Relaxed structures: P42/mnm MgF2(100) on R-3m CuCrO2(1-102)

4 cells of MgF2(100) on 3 of CuCrO2(1-102), with [001] along [1-10-1]; the film is strained by −1.5% and −2.9% in the plane and +2.6% along its normal. The learned potential PET-MAD placed the film on the substrate, for up to three pairs of terminations. DFT then relaxed up to 6 Å on each side of the interface, with the rest of the substrate held and the rest of the film rigid, and the same atoms of each slab alone.

The strained slab of P42/mnm MgF2(100) alone (64 F and 32 Mg atoms), relaxed in r2SCAN+rVV10:
96
Lattice="0 5.962 0 -8.9077 0 0 0 0 32" pbc="T T F"
F -6.487 0.831 6.766
F -2.034 0.831 6.766
F -6.487 3.812 6.766
F -2.034 3.812 6.766
Mg -5.822 2.321 7.716
Mg -1.369 2.321 7.716
Mg -5.822 5.302 7.716
Mg -1.369 5.302 7.716
F -4.735 0.831 8.535
F -0.281 0.831 8.535
F -4.735 3.812 8.535
F -0.281 3.812 8.535
F -7.012 2.321 9.254
F -2.558 2.321 9.254
F -7.012 5.302 9.254
F -2.558 5.302 9.254
Mg -7.994 0.831 10.095
Mg -3.54 0.831 10.095
Mg -7.994 3.812 10.095
Mg -3.54 3.812 10.095
F -4.496 2.321 10.967
F -0.042 2.321 10.967
F -4.496 5.302 10.967
F -0.042 5.302 10.967
F -6.722 0.831 11.596
F -2.268 0.831 11.596
F -6.722 3.812 11.596
F -2.268 3.812 11.596
Mg -5.774 2.322 12.47
Mg -1.32 2.322 12.47
Mg -5.774 5.303 12.47
Mg -1.32 5.303 12.47
F -4.852 0.828 13.364
F -0.399 0.828 13.364
F -4.852 3.809 13.364
F -0.399 3.809 13.364
F -7.08 2.323 13.93
F -2.626 2.323 13.93
F -7.08 5.304 13.93
F -2.626 5.304 13.93
Mg -8.001 0.834 14.823
Mg -3.547 0.834 14.823
Mg -8.001 3.815 14.823
Mg -3.547 3.815 14.823
F -4.468 2.326 15.718
F -0.014 2.326 15.718
F -4.468 5.308 15.718
F -0.014 5.308 15.718
F -6.695 0.833 16.282
F -2.241 0.833 16.282
F -6.695 3.814 16.282
F -2.241 3.814 16.282
Mg -5.774 2.322 17.177
Mg -1.32 2.322 17.177
Mg -5.774 5.303 17.177
Mg -1.32 5.303 17.177
F -4.852 0.828 18.071
F -0.399 0.828 18.071
F -4.852 3.809 18.071
F -0.399 3.809 18.071
F -7.08 2.323 18.637
F -2.626 2.323 18.637
F -7.08 5.304 18.637
F -2.626 5.304 18.637
Mg -8.001 0.834 19.53
Mg -3.547 0.834 19.53
Mg -8.001 3.815 19.53
Mg -3.547 3.815 19.53
F -4.494 2.323 20.407
F -0.04 2.323 20.407
F -4.494 5.304 20.407
F -0.04 5.304 20.407
F -6.726 0.833 21.031
F -2.272 0.833 21.031
F -6.726 3.814 21.031
F -2.272 3.814 21.031
Mg -5.77 2.324 21.898
Mg -1.316 2.324 21.898
Mg -5.77 5.305 21.898
Mg -1.316 5.305 21.898
F -4.788 0.833 22.745
F -0.334 0.833 22.745
F -4.788 3.814 22.745
F -0.334 3.814 22.745
F -6.964 2.324 23.463
F -2.51 2.324 23.463
F -6.964 5.305 23.463
F -2.51 5.305 23.463
Mg -8.05 0.833 24.283
Mg -3.596 0.833 24.283
Mg -8.05 3.814 24.283
Mg -3.596 3.814 24.283
F -8.703 2.322 25.252
F -4.249 2.322 25.252
F -8.703 5.303 25.252
F -4.249 5.303 25.252
